Relaxed structures from a DFT study of F on O's site in amorphous In-Ga-Zn oxide (In:Ga:Zn = 10:1:1)

They can include metastable forms and reference structures, such as a clean host or a free molecule. Learned potentials proposed many of the starting structures, and made any amorphous part.

A periodic cell (FGa6In60O104Zn6, charge +1), relaxed in r2SCAN:
177
Lattice="13.4252 0 0 0 13.4252 0 0 0 13.4252" pbc="T T T"
O 6.372 10.483 0.063
In 10.384 3.276 0.207
O 11.466 12.435 0.152
O 5.915 0.278 0.309
O 12.337 3.954 0.319
In 0.406 2.452 0.514
O 0.737 6.31 0.625
O 1.889 0.383 0.705
In 9.058 6.043 0.685
O 9.876 1.379 0.805
O 3.264 9.282 0.925
In 2.567 7.197 1.028
O 10.987 6.869 1.132
In 3.929 13.215 1.19
In 6.19 2.199 1.294
In 7.152 12.269 1.264
O 0.976 11.01 1.427
O 3.739 5.516 1.607
O 4.174 1.918 1.678
In 5.735 5.958 1.656
In 12.361 10.58 1.688
O 9.329 4.284 1.783
In 12.791 5.3 1.828
O 10.407 9.734 1.75
In 3.007 3.594 1.883
In 5.34 9.819 1.94
In 11.149 0.237 1.95
O 12.978 1.336 2.088
O 0.984 3.731 2.222
O 5.353 11.977 2.349
O 6.173 4.099 2.464
F 7.925 6.447 2.622
O 8.752 12.418 2.555
In 0.912 13.105 2.572
O 5.596 7.736 2.684
O 7.318 9.772 2.821
In 2.231 10.015 2.817
O 7.433 1.76 2.877
O 2.782 12.177 2.882
O 12.366 12.262 2.949
O 2.206 7.774 3.008
In 11.075 7.924 2.963
O 12.741 9.133 3.196
In 8.121 3.724 3.346
In 9.216 10.499 3.365
O 12.537 6.454 3.525
Ga 7.447 8.072 3.51
O 11.86 3.776 3.721
O 4.222 9.841 3.77
O 10.583 0.812 3.948
O 1.707 1.187 3.869
In 0.194 2.614 3.905
In 8.529 0.502 4.054
O 9.347 8.373 4.051
Zn 5.259 4.101 4.228
O 3.491 3.395 4.285
In 3.867 7.812 4.387
In 0.538 7.923 4.474
In 4.105 12.003 4.463
O 1.67 9.664 4.784
O 4.649 0.648 4.937
Ga 3.124 1.676 4.937
Zn 10.842 2.6 4.873
O 4.508 5.81 4.915
O 10.185 11.416 4.928
O 8.892 2.674 5.051
O 0.805 4.231 5.128
In 11.707 12.807 5.09
O 6.917 4.496 5.19
O 7.022 7.657 5.241
In 12.401 5.234 5.276
O 0.217 12.38 5.38
In 2.603 5.008 5.607
O 2.237 7.102 5.689
O 12.522 1.48 5.815
O 7.936 13.182 5.853
O 5.396 11.498 5.986
O 13.057 7.015 6.141
O 8.041 9.978 6.061
In 6.077 9.571 6.334
O 2.716 12.204 6.27
Ga 7.842 3.408 6.408
In 5.957 6.235 6.417
O 4.607 8.118 6.428
In 8.863 8.132 6.414
In 1.058 10.719 6.402
In 6.043 0.283 6.468
O 11.163 4.035 6.496
O 10.472 6.893 6.454
O 2.231 1.835 6.564
In 9.09 11.581 6.723
In 0.95 0.228 6.861
O 12.745 9.639 6.951
O 6.74 2.178 7.236
Ga 11.892 8.04 7.227
O 10.907 12.404 7.472
In 12.206 2.584 7.59
O 8.572 4.587 7.59
In 2.75 7.846 7.586
O 2.75 5.083 7.716
In 3.937 11.371 7.77
O 7.148 7.458 7.874
O 0.178 4.081 7.96
In 10.479 5.442 7.968
O 10.239 9.154 7.971
O 2.377 9.865 8.003
O 0.438 12.02 8.148
O 5.718 4.922 8.185
Zn 12.057 10.982 8.165
In 1.959 3.03 8.304
O 5.281 13.022 8.259
O 5.681 10.152 8.385
O 8.407 11.909 8.71
O 0.335 1.504 8.753
O 12.188 6.998 8.791
O 10.816 1.693 8.919
O 3.801 2.369 8.939
In 5.909 2.859 9.053
In 0.507 5.681 9.1
In 7.59 5.707 9.097
O 4.154 7.344 9.221
Zn 6.565 11.801 9.163
In 9.905 13.226 9.19
O 1.492 7.501 9.376
In 3.98 5.242 9.451
O 11.035 4.27 9.637
O 9.451 6.57 9.631
In 5.99 8.443 9.561
O 3.193 11.987 9.681
In 4.042 0.442 9.829
In 1.339 11.06 9.779
In 9.757 8.722 9.931
O 12.681 10.24 9.984
O 7.657 3.774 10.15
In 9.56 2.878 10.289
O 2.084 4.471 10.326
O 5.855 1.277 10.374
In 12.466 1.377 10.456
In 13.148 8.233 10.524
O 7.74 9.041 10.643
O 8.797 0.871 10.749
O 6.472 6.478 10.726
O 11.376 12.958 10.72
In 3.086 8.096 10.905
O 4.812 4.016 10.951
In 11.022 5.792 11.072
O 13.193 6.039 11.118
O 6.318 11.855 11.11
O 4.776 9.296 11.221
O 11.183 7.869 11.335
O 1.543 9.417 11.327
O 3.006 1.09 11.496
Zn 3.185 3.013 11.514
O 10.025 10.277 11.594
O 10.931 2.228 11.768
In 12.08 11.285 11.826
O 0.871 12.017 11.762
In 6.979 0.637 11.904
In 6.617 4.418 11.911
In 8.01 10.718 11.937
Zn 7.432 7.468 12.012
O 0.231 1.433 12.11
Ga 5.054 10.885 12.117
Ga 1.62 0.218 12.294
In 1.344 5.299 12.303
O 9.665 4.875 12.385
O 2.931 6.712 12.386
In 10.131 0.259 12.45
O 7.103 2.656 12.911
O 3.664 11.77 12.931
O 8.341 12.576 12.895
O 12.523 9.704 13.143
In 1.922 10.556 13.067
O 2.162 3.532 13.157
In 10.646 8.724 13.232
O 8.702 7.957 13.272
O 6.932 5.842 13.415

A periodic cell (FGa6In60O104Zn6, charge +1), relaxed in HSE06:
177
Lattice="13.4252 0 0 0 13.4252 0 0 0 13.4252" pbc="T T T"
O 6.396 10.446 0.052
In 10.347 3.289 0.239
O 11.458 12.463 0.159
O 5.93 0.292 0.339
O 12.277 4.023 0.334
In 0.335 2.559 0.426
O 0.798 6.398 0.494
O 1.971 0.332 0.696
In 9.064 6.045 0.665
O 9.915 1.39 0.849
O 3.319 9.28 0.924
In 2.632 7.232 0.984
O 10.999 6.89 1.125
In 3.962 13.188 1.183
In 6.22 2.213 1.319
In 7.137 12.234 1.253
O 1.012 10.95 1.411
In 3.04 3.63 1.483
O 3.796 5.527 1.461
O 4.19 1.975 1.628
In 12.785 5.518 1.644
In 5.781 5.944 1.696
In 12.399 10.564 1.711
O 9.299 4.306 1.79
O 10.429 9.749 1.761
In 11.273 0.285 1.922
In 5.349 9.79 1.942
O 13.077 1.384 2.017
O 1.077 3.823 2.051
O 5.345 11.935 2.307
O 6.173 4.098 2.519
F 7.961 6.475 2.619
O 8.681 12.397 2.573
In 0.992 13.159 2.568
O 5.623 7.723 2.686
O 7.316 9.764 2.827
In 2.251 10.011 2.819
O 7.455 1.794 2.895
O 2.803 12.176 2.887
O 12.471 12.288 2.919
O 2.231 7.749 2.981
In 11.057 7.923 2.98
O 12.736 9.081 3.169
In 9.213 10.504 3.341
In 8.144 3.739 3.392
O 12.513 6.402 3.468
Ga 7.468 8.078 3.53
In 0.347 2.762 3.717
O 11.913 3.638 3.821
O 4.217 9.814 3.762
O 10.628 0.765 3.9
O 1.711 1.243 3.905
In 8.572 0.513 4.011
O 9.353 8.401 4.043
Zn 5.259 4.029 4.283
In 3.875 7.801 4.381
In 0.551 7.892 4.439
In 4.117 11.953 4.484
O 1.591 9.663 4.74
O 3.619 3.307 4.827
O 4.548 5.83 4.869
O 10.164 11.415 4.92
O 4.598 0.581 4.999
Zn 10.919 2.484 4.991
O 0.89 4.293 5.035
In 11.697 12.758 5.044
Ga 3.059 1.582 5.135
O 8.945 2.678 5.065
O 6.962 4.493 5.201
In 12.444 5.172 5.237
O 7.06 7.68 5.263
O 0.186 12.434 5.455
In 2.667 5.024 5.647
O 2.261 7.117 5.704
O 7.96 13.244 5.816
O 5.502 11.504 5.946
O 13.029 6.987 6.058
O 12.243 1.363 6.15
O 8.057 9.99 6.156
O 2.785 11.995 6.176
In 6.087 9.583 6.335
Ga 7.868 3.388 6.421
In 5.992 6.234 6.381
O 4.634 8.123 6.41
In 1.06 10.749 6.384
In 6.06 0.264 6.452
O 11.177 4.115 6.531
O 10.449 6.95 6.471
In 8.862 8.171 6.487
O 2.094 1.617 6.724
In 9.058 11.652 6.712
O 12.773 9.615 6.935
In 0.541 0.3 7.045
O 6.743 2.172 7.249
Ga 11.92 8.021 7.187
O 8.576 4.575 7.612
In 2.776 7.895 7.572
O 10.856 12.326 7.566
O 2.716 5.083 7.734
In 12.06 2.706 7.776
In 3.924 11.355 7.757
O 0.186 4.08 7.923
O 7.162 7.445 7.887
In 10.456 5.492 7.962
O 10.29 9.158 8.049
O 2.351 9.864 8.029
O 5.722 4.927 8.155
Zn 11.995 10.873 8.186
O 0.392 11.984 8.184
O 5.239 13.024 8.226
In 1.928 3.011 8.276
O 5.652 10.143 8.38
O 12.218 6.979 8.746
O 8.325 12.002 8.673
O 0.209 1.57 8.884
O 10.71 1.677 9.005
O 3.758 2.398 8.98
In 5.895 2.853 9.049
In 0.547 5.695 9.027
In 7.585 5.691 9.098
O 4.164 7.359 9.196
Zn 6.511 11.811 9.164
In 9.861 13.204 9.235
In 3.995 5.267 9.402
O 1.501 7.509 9.366
In 6.009 8.44 9.545
O 11.014 4.247 9.606
O 9.455 6.554 9.64
O 3.169 11.987 9.648
In 4.008 0.431 9.787
In 1.329 11.05 9.787
In 9.764 8.698 9.969
O 12.686 10.215 10.027
O 7.636 3.772 10.166
In 9.518 2.875 10.335
O 2.097 4.515 10.275
O 5.812 1.266 10.367
In 12.389 1.348 10.544
In 13.143 8.211 10.481
O 7.746 9.036 10.646
O 6.486 6.476 10.719
O 8.762 0.871 10.823
O 11.318 12.943 10.773
O 4.817 4.042 10.898
In 3.101 8.135 10.862
In 11.036 5.77 11.048
O 13.196 6.023 11.054
O 6.324 11.845 11.117
O 4.807 9.282 11.202
Zn 3.166 2.995 11.322
O 11.2 7.843 11.343
O 1.565 9.425 11.334
O 2.945 1.081 11.43
O 10.014 10.26 11.613
O 10.893 2.24 11.814
In 12.083 11.29 11.849
O 0.87 12.014 11.771
In 6.935 0.644 11.909
In 6.581 4.436 11.905
In 8.011 10.72 11.93
Zn 7.41 7.482 12.025
Ga 5.079 10.853 12.118
O 0.188 1.389 12.167
In 1.415 5.383 12.179
Ga 1.613 0.215 12.307
O 2.993 6.751 12.334
O 9.692 4.88 12.386
In 10.08 0.253 12.501
O 7.045 2.675 12.91
O 3.697 11.747 12.914
O 8.314 12.561 12.909
O 2.114 3.548 12.974
In 1.956 10.565 13.058
In 10.642 8.745 13.231
O 12.49 9.727 13.166
O 8.725 7.936 13.263
O 6.932 5.833 13.422

A periodic cell (FGa6In60O104Zn6, charge -1), relaxed in r2SCAN:
177
Lattice="13.4252 0 0 0 13.4252 0 0 0 13.4252" pbc="T T T"
In 10.465 3.248 0.195
O 11.459 12.421 0.156
O 5.84 0.323 0.251
O 12.413 3.966 0.265
In 0.459 2.437 0.533
In 9.056 5.989 0.546
O 0.793 6.435 0.495
O 1.861 0.407 0.705
O 9.912 1.368 0.848
O 3.263 9.321 0.871
O 11.018 6.839 1.05
In 2.644 7.245 0.969
In 3.937 13.264 1.148
In 6.219 2.288 1.349
O 0.966 11.008 1.423
In 7.227 12.687 1.515
O 4.154 1.945 1.63
In 12.865 5.432 1.649
O 3.726 5.544 1.567
O 9.396 4.28 1.656
In 5.76 5.889 1.65
O 10.401 9.661 1.716
In 12.369 10.505 1.69
In 5.375 9.884 1.84
In 11.091 0.147 2.012
In 3.051 3.624 1.98
O 12.939 1.327 2.106
O 0.983 3.774 2.198
O 5.376 11.992 2.297
F 7.886 6.529 2.425
O 6.063 4.045 2.46
O 5.569 7.763 2.537
O 9.035 12.452 2.591
In 0.905 13.114 2.599
O 7.158 1.05 2.69
O 7.31 9.832 2.796
In 2.28 10.05 2.784
O 2.802 12.217 2.844
O 2.192 7.813 2.955
In 11.003 7.796 2.955
O 12.375 12.184 2.954
O 12.626 9.056 3.196
In 9.235 10.481 3.293
Ga 7.347 8.09 3.378
O 12.564 6.367 3.459
In 9.553 4.597 3.738
O 4.253 9.852 3.72
In 0.142 2.643 3.843
O 1.689 1.247 3.851
O 11.687 3.67 3.859
O 9.249 8.322 3.981
In 8.588 0.712 4.077
O 10.679 0.708 4.104
Zn 5.372 4.081 4.247
O 3.529 3.386 4.327
In 3.861 7.822 4.318
In 0.512 7.959 4.445
In 4.171 12.032 4.406
O 1.578 9.74 4.703
O 4.469 5.85 4.807
O 4.638 0.672 4.97
Ga 3.091 1.668 4.982
O 8.932 2.708 5.015
O 0.812 4.255 5.032
O 10.236 11.087 4.988
O 6.857 7.707 5.112
In 11.673 12.529 5.083
Zn 10.912 2.395 5.185
In 12.433 5.235 5.287
O 0.227 12.524 5.369
O 6.751 4.58 5.468
In 2.615 5.026 5.548
O 2.187 7.127 5.651
O 8.015 13.162 5.795
O 5.516 11.545 5.899
O 12.524 1.647 6.078
O 12.951 7.083 6.077
In 8.713 8.002 6.158
O 2.813 12.104 6.153
In 6.031 9.588 6.266
O 8.026 9.893 6.259
In 6.112 0.255 6.429
Ga 7.858 3.441 6.372
In 5.835 6.235 6.431
O 4.544 8.151 6.39
In 1.097 10.833 6.363
O 2.191 1.787 6.609
O 11.153 4.161 6.555
O 10.416 7.073 6.557
In 9.09 11.544 6.716
O 12.817 9.705 6.887
In 0.668 0.402 6.953
O 6.833 2.129 7.221
Ga 11.883 8.157 7.246
O 10.902 12.428 7.416
In 2.711 7.893 7.542
O 8.608 4.547 7.643
O 2.855 5.082 7.641
In 3.946 11.402 7.741
In 12.147 2.819 7.824
O 0.263 4.202 7.844
O 7.102 7.409 7.793
In 10.445 5.554 7.982
O 2.356 9.911 8.002
O 0.406 12.094 8.134
O 10.498 9.388 8.165
Zn 11.978 10.922 8.178
O 5.304 13.03 8.233
In 2.003 3.094 8.274
O 5.708 4.896 8.259
O 5.66 10.171 8.332
O 8.392 11.952 8.678
O 12.191 7.026 8.771
O 0.303 1.648 8.86
O 3.829 2.396 8.914
O 10.768 1.711 8.981
In 5.945 2.847 8.984
In 0.501 5.731 9.094
In 7.571 5.712 9.083
O 4.132 7.356 9.148
Zn 6.566 11.787 9.169
In 9.884 13.247 9.173
O 1.474 7.552 9.338
In 3.994 5.261 9.471
In 5.98 8.461 9.504
O 11.095 4.274 9.586
O 9.431 6.611 9.639
O 3.171 12.044 9.631
In 1.329 11.096 9.742
In 4.053 0.475 9.791
In 9.731 8.79 9.961
O 12.718 10.285 10.006
O 7.65 3.785 10.16
O 2.074 4.52 10.256
O 5.853 1.322 10.367
In 9.553 2.915 10.354
In 12.446 1.336 10.516
In 13.152 8.277 10.536
O 7.714 9.1 10.624
O 6.421 6.549 10.657
O 11.34 12.94 10.72
O 8.784 0.859 10.797
In 3.075 8.124 10.836
O 4.762 4.048 11.021
In 11.053 5.819 11.03
O 13.213 6.071 11.11
O 4.71 9.374 11.072
O 6.321 11.881 11.111
O 11.191 7.894 11.314
O 1.537 9.428 11.314
O 3.015 1.084 11.483
Zn 3.238 2.985 11.593
O 9.987 10.298 11.675
O 0.863 12.034 11.746
O 10.932 2.195 11.791
In 12.075 11.294 11.841
In 6.941 0.622 11.912
In 6.593 4.357 11.914
Zn 7.362 7.497 11.982
O 0.243 1.427 12.133
In 7.959 10.713 12.071
Ga 5.019 10.894 12.071
In 1.415 5.312 12.244
Ga 1.634 0.214 12.29
O 9.708 4.8 12.26
O 3.003 6.725 12.312
In 10.082 0.229 12.49
O 7.139 2.638 12.93
O 3.629 11.795 12.889
In 1.901 10.566 13.048
O 8.284 12.589 13.018
O 2.166 3.558 13.145
O 12.544 9.69 13.124
O 8.717 7.908 13.184
In 10.647 8.716 13.211
O 6.912 5.826 13.346
O 6.277 10.297 13.361

A periodic cell (FGa6In60O104Zn6, charge -1), relaxed in HSE06:
177
Lattice="13.4252 0 0 0 13.4252 0 0 0 13.4252" pbc="T T T"
In 10.434 3.259 0.208
O 11.443 12.45 0.152
O 5.846 0.351 0.256
O 12.37 3.99 0.298
In 0.397 2.482 0.475
In 9.069 5.992 0.53
O 0.827 6.435 0.462
O 1.925 0.381 0.691
O 9.932 1.379 0.869
In 2.658 7.277 0.944
O 3.274 9.322 0.868
O 11.028 6.862 1.065
In 3.965 13.249 1.134
In 6.225 2.317 1.356
O 3.781 5.581 1.424
O 0.992 10.98 1.418
In 7.236 12.726 1.522
O 4.16 1.98 1.6
In 3.072 3.671 1.55
In 12.833 5.522 1.581
O 9.387 4.302 1.654
In 5.801 5.902 1.681
O 10.426 9.671 1.73
In 12.402 10.492 1.725
In 5.403 9.877 1.827
In 11.153 0.171 1.995
O 13.004 1.343 2.059
O 1.077 3.794 2.083
O 5.4 11.979 2.245
F 7.927 6.57 2.427
O 6.001 4.054 2.479
O 5.611 7.77 2.537
O 9.029 12.476 2.583
In 0.966 13.153 2.579
O 7.17 1.085 2.682
O 7.332 9.847 2.789
In 2.294 10.051 2.783
O 2.829 12.22 2.843
O 2.213 7.803 2.946
O 12.442 12.212 2.939
In 11.002 7.794 2.979
O 12.623 9.035 3.206
In 9.249 10.515 3.259
O 12.579 6.353 3.429
Ga 7.37 8.117 3.383
In 0.267 2.735 3.721
O 4.254 9.841 3.684
In 9.59 4.651 3.751
O 1.684 1.252 3.913
O 11.788 3.617 3.877
In 8.618 0.752 4.049
O 9.271 8.373 3.995
O 10.705 0.711 4.055
Zn 5.342 4.035 4.288
In 3.854 7.837 4.332
In 0.526 7.943 4.434
In 4.19 11.986 4.414
O 1.55 9.734 4.68
O 3.631 3.323 4.804
O 4.484 5.881 4.792
O 4.591 0.598 5.014
O 8.957 2.708 5.018
O 0.862 4.276 5.014
O 10.205 11.151 4.969
Ga 3.052 1.606 5.129
O 6.902 7.761 5.127
In 11.677 12.547 5.053
Zn 10.952 2.39 5.18
In 12.463 5.207 5.263
O 6.787 4.603 5.441
O 0.192 12.515 5.463
In 2.656 5.033 5.595
O 2.204 7.137 5.675
O 5.611 11.534 5.839
O 8.012 13.22 5.755
O 12.937 7.066 6.03
O 2.869 11.93 6.116
In 8.751 8.05 6.154
O 12.307 1.527 6.295
In 6.066 9.602 6.292
In 6.109 0.242 6.416
Ga 7.855 3.437 6.354
In 5.883 6.249 6.385
O 4.568 8.176 6.375
O 8.059 9.9 6.427
In 1.09 10.813 6.367
O 11.184 4.192 6.563
O 10.41 7.086 6.572
O 2.105 1.612 6.738
In 9.058 11.628 6.688
O 12.833 9.675 6.901
In 0.471 0.381 7.088
O 6.798 2.14 7.201
Ga 11.902 8.129 7.246
In 2.741 7.913 7.54
O 10.868 12.38 7.483
O 8.598 4.532 7.643
O 2.769 5.092 7.69
O 7.09 7.389 7.798
In 3.929 11.365 7.765
In 12.057 2.844 7.911
O 0.238 4.146 7.881
In 10.419 5.553 7.96
O 2.341 9.891 8.036
O 5.7 4.886 8.232
O 10.552 9.328 8.232
Zn 11.963 10.875 8.197
O 0.392 12.039 8.18
O 5.261 13.014 8.199
In 1.962 3.05 8.255
O 5.641 10.165 8.34
O 8.326 12.064 8.628
O 12.226 6.99 8.752
O 0.223 1.647 8.946
O 10.7 1.703 9.047
O 3.789 2.422 8.958
In 5.931 2.848 8.971
In 0.545 5.72 9.048
In 7.564 5.697 9.071
O 4.137 7.353 9.137
Zn 6.535 11.797 9.171
In 9.863 13.237 9.203
O 1.481 7.544 9.335
In 3.994 5.264 9.428
In 5.993 8.445 9.492
O 11.047 4.261 9.571
O 9.433 6.595 9.628
O 3.151 12.041 9.623
In 4.032 0.466 9.755
In 1.322 11.081 9.776
In 9.729 8.76 9.989
O 12.72 10.269 10.056
O 7.633 3.783 10.167
O 5.838 1.299 10.328
O 2.084 4.521 10.256
In 9.519 2.91 10.388
In 13.14 8.255 10.479
In 12.39 1.317 10.569
O 7.716 9.094 10.621
O 6.447 6.54 10.655
In 3.072 8.145 10.803
O 11.299 12.928 10.757
O 8.757 0.86 10.856
O 4.762 4.075 10.979
In 11.055 5.813 10.994
O 4.717 9.359 11.039
O 13.211 6.052 11.065
O 6.326 11.867 11.12
O 11.206 7.877 11.322
O 1.545 9.431 11.323
O 2.975 1.081 11.425
Zn 3.18 2.992 11.389
O 9.97 10.283 11.694
O 10.903 2.203 11.821
O 0.866 12.031 11.765
In 6.905 0.642 11.908
In 6.561 4.398 11.898
In 12.066 11.294 11.865
Zn 7.343 7.521 12.001
In 7.955 10.713 12.075
Ga 5.033 10.855 12.061
O 0.217 1.397 12.16
In 1.433 5.372 12.179
Ga 1.635 0.216 12.29
O 9.736 4.815 12.258
O 2.994 6.768 12.282
In 10.041 0.227 12.523
O 7.075 2.675 12.92
O 3.661 11.77 12.879
O 2.13 3.56 13.011
In 1.925 10.574 13.046
O 8.255 12.58 13.033
O 8.749 7.889 13.171
In 10.652 8.727 13.219
O 12.515 9.716 13.163
O 6.282 10.206 13.326
O 6.916 5.831 13.355
